Relaxed surfaces of BeCN2 (Pna21)

Miller indices refer to the conventional cell with roughly a = 4.5 Å, b = 5.2 Å, c = 4.2 Å. A slab's termination, or an adsorbate's site, needn't be the most stable one. Unless it was free, the lattice is the bulk crystal's, which may come from another functional.

A (010) slab (8 Be, 8 C and 16 N atoms), relaxed in r2SCAN:
32
Lattice="4.2349 0 0 0 4.3914 0 0 0 22.8984" pbc="T T F"
N 3.788 3.863 6.678
Be 2.196 3.949 6.872
N 1.421 2.513 7.012
C 0.069 2.752 7.143
N 3.601 1.9 8.011
Be 0.007 0.381 8.068
C 2.099 1.893 8.144
N 1.686 0.469 8.244
N 1.685 2.653 9.374
Be 4.231 2.542 9.504
C 2.122 4.078 9.465
N 3.626 4.113 9.566
N 1.506 0.247 10.665
C 0.004 0.273 10.776
Be 2.118 1.801 10.799
N 3.803 1.694 10.917
N 3.803 3.89 11.981
C 0.004 2.469 12.122
Be 2.118 3.997 12.099
N 1.506 2.442 12.234
N 3.626 1.917 13.332
Be 4.231 0.346 13.395
C 2.122 1.882 13.433
N 1.685 0.457 13.525
N 1.686 2.665 14.655
Be 0.007 2.577 14.831
C 2.099 4.089 14.754
N 3.601 4.095 14.888
C 0.069 0.556 15.756
N 1.421 0.317 15.887
Be 2.196 1.754 16.027
N 3.788 1.667 16.22

A (100) slab (12 Be, 12 C and 24 N atoms), relaxed in r2SCAN:
48
Lattice="4.2349 0 0 0 5.2807 0 0 0 25.3439" pbc="T T F"
N 3.791 0.778 6.725
Be 2.23 0.629 6.845
N 3.518 3.184 7.018
C 2.21 3.212 7.199
N 1.479 2.057 7.316
C 4.183 1.916 7.395
Be 4.222 4.654 7.452
N 1.667 4.453 7.608
N 3.817 1.884 8.94
Be 2.14 1.982 9.029
C 2.136 4.651 9.103
N 3.613 4.748 9.126
N 1.506 0.562 9.622
C 4.228 0.682 9.671
Be 0 3.317 9.752
N 1.688 3.439 9.841
N 3.808 0.788 11.11
Be 2.12 0.672 11.198
N 3.624 3.199 11.323
C 2.125 3.312 11.276
N 1.507 2.107 11.826
C 0.003 1.992 11.874
N 1.689 4.514 12.042
Be 0 4.632 11.955
N 3.806 1.874 13.302
Be 2.118 1.992 13.389
C 2.121 4.632 13.47
N 3.625 4.748 13.518
N 1.507 0.559 14.021
C 0.007 0.672 14.068
Be 0.003 3.313 14.146
N 1.69 3.428 14.234
N 3.806 0.799 15.502
Be 2.117 0.677 15.592
N 3.623 3.203 15.722
C 2.11 3.322 15.673
C 0.019 2.011 16.241
N 1.496 2.108 16.217
Be 0.022 4.622 16.315
N 1.7 4.524 16.404
N 3.785 1.813 17.736
Be 2.105 2.014 17.892
C 2.066 4.556 17.949
N 3.596 4.697 18.028
C 0.092 0.572 18.145
N 1.401 0.543 18.326
Be 0.113 3.27 18.499
N 1.673 3.419 18.619

A (120) slab (20 Be, 20 C and 40 N atoms), relaxed in r2SCAN:
80
Lattice="4.2349 0 0 0 10.2481 0 0 0 23.534" pbc="T T F"
N 1.673 1.374 6.825
N 1.428 8.811 6.767
Be 0.119 1.147 6.962
Be 0.069 3.725 7.015
N 1.66 3.771 7.037
N 1.413 6.145 7.002
C 0.215 8.757 7.111
C 0.109 6.264 7.176
N 3.769 7.511 7.369
Be 2.127 10.172 7.413
N 3.596 5.14 7.486
Be 2.132 7.54 7.462
C 2.087 2.453 7.616
C 2.074 5.006 7.623
N 3.799 9.916 7.616
N 3.621 2.442 7.747
N 1.502 2.361 9.014
C 0.022 2.311 9.094
N 1.685 5.086 9.097
C 0.014 10.02 9.11
Be 0.004 4.909 9.175
Be 0.001 7.523 9.225
N 1.496 9.919 9.162
N 1.674 7.53 9.267
N 3.797 1.035 9.717
N 3.61 8.913 9.831
Be 2.11 1.06 9.85
N 3.795 3.472 9.927
Be 2.111 3.612 9.885
C 2.106 6.251 9.911
C 2.103 8.823 9.895
N 3.613 6.22 10.027
N 1.497 6.109 11.239
N 1.675 8.857 11.343
Be 4.227 1.027 11.389
N 1.498 3.432 11.445
C 4.232 3.519 11.359
C 4.231 6.075 11.364
Be 4.222 8.714 11.402
N 1.679 1.046 11.545
N 3.796 4.803 11.989
N 3.616 2.417 12.089
Be 2.11 4.822 12.145
Be 2.105 7.383 12.132
C 2.115 2.33 12.175
N 3.793 7.24 12.191
C 2.113 10.021 12.17
N 3.614 9.988 12.295
N 1.496 9.877 13.507
Be 4.228 2.237 13.649
N 1.677 2.377 13.607
C 4.22 7.274 13.639
C 4.223 9.845 13.623
Be 4.228 4.789 13.684
N 1.493 7.183 13.703
N 1.679 4.813 13.817
Be 2.119 8.573 14.309
N 3.791 8.567 14.267
N 3.802 0.763 14.437
Be 2.121 0.94 14.359
C 2.14 3.538 14.44
C 2.131 6.077 14.424
N 3.613 6.178 14.372
N 3.62 3.487 14.52
N 1.504 3.407 15.787
C 4.191 0.843 15.911
C 4.204 3.395 15.918
N 1.681 6.181 15.918
N 1.479 0.709 16.048
Be 0.009 5.925 16.121
Be 0.015 8.557 16.072
N 1.651 8.586 16.165
C 2.333 7.34 16.423
C 2.226 9.832 16.358
Be 2.186 2.124 16.519
N 3.778 2.077 16.497
N 3.53 9.951 16.532
Be 2.237 4.701 16.572
N 3.791 4.474 16.709
N 3.545 7.285 16.767

A (210) slab (24 Be, 24 C and 48 N atoms), relaxed in r2SCAN with the first 36 atoms held:
96
Lattice="4.2349 0 0 0 11.438 0 0 0 25.4438" pbc="T T F"
Be 4.234 7.784 10.492
N 1.687 7.71 10.624
N 3.805 10.628 10.765
Be 2.117 10.774 10.806
Be 4.234 0.846 10.998
N 1.687 0.992 11.04
N 3.805 3.91 11.181
Be 2.117 3.836 11.313
N 1.507 5.406 11.35
C 0.004 5.315 11.432
C 2.121 8.367 11.894
N 3.624 8.489 11.887
N 1.507 9.693 11.945
C 0.004 9.815 11.938
C 2.121 1.429 12.401
N 3.624 1.338 12.482
Be 4.234 2.908 12.519
N 1.687 2.834 12.651
N 3.805 5.753 12.792
Be 2.117 5.898 12.834
Be 4.234 7.408 13.026
N 1.687 7.554 13.067
N 3.805 10.472 13.208
Be 2.117 10.398 13.341
N 1.507 0.53 13.377
C 0.004 0.439 13.459
C 2.121 3.491 13.921
N 3.624 3.613 13.915
N 1.507 4.817 13.972
C 0.004 4.939 13.966
C 2.121 7.991 14.428
N 3.624 7.9 14.51
Be 4.234 9.47 14.546
N 1.687 9.396 14.679
N 3.805 0.877 14.82
Be 2.117 1.022 14.861
N 3.815 8.96 6.733
Be 2.244 9.229 6.778
Be 0.124 10.473 6.983
N 1.704 10.771 7.004
Be 2.183 2.159 7.247
N 3.766 2.223 7.172
N 1.414 3.586 7.287
C 0.18 3.313 7.573
N 1.495 7.998 7.749
C 4.204 8.154 7.776
N 3.528 6.844 7.917
C 2.218 6.902 8.103
C 2.116 11.153 8.304
Be 0.01 1.184 8.41
N 3.634 11.076 8.413
N 1.691 1.137 8.583
Be 2.129 4.22 8.632
N 3.819 4.06 8.72
Be 0.005 5.699 8.897
N 1.679 5.921 8.987
N 3.823 8.781 9.192
Be 2.146 8.75 9.302
C 0.017 10.18 9.402
N 1.512 10.271 9.353
C 2.127 1.813 9.842
N 3.627 1.926 9.871
N 1.512 3.147 9.921
C 0.005 3.255 9.914
C 2.127 6.298 10.389
N 3.623 6.208 10.458
Be 0.016 2.514 14.988
N 1.688 2.685 15.105
N 3.801 5.598 15.248
Be 2.118 5.554 15.317
N 1.504 7.103 15.424
C 0.008 7.026 15.464
C 2.116 10.048 15.942
N 3.629 10.163 15.945
C 0.021 0.01 15.964
N 1.494 11.379 15.989
C 2.104 3.104 16.486
N 3.591 3.042 16.594
Be 0.014 4.57 16.592
N 1.668 4.487 16.745
N 3.81 7.448 16.885
Be 2.137 7.679 16.96
C 0.083 2.042 17.188
Be 0.026 9.107 17.222
N 1.708 9.273 17.151
N 3.779 0.777 17.315
N 1.401 2.168 17.351
Be 2.102 0.666 17.51
C 2.206 5.372 17.706
C 0.078 6.456 17.747
N 3.551 5.347 17.923
N 1.436 6.464 17.946
C 2.318 10.025 18.307
N 3.554 9.723 18.565
Be 0.121 11.103 18.628
N 1.681 11.106 18.749
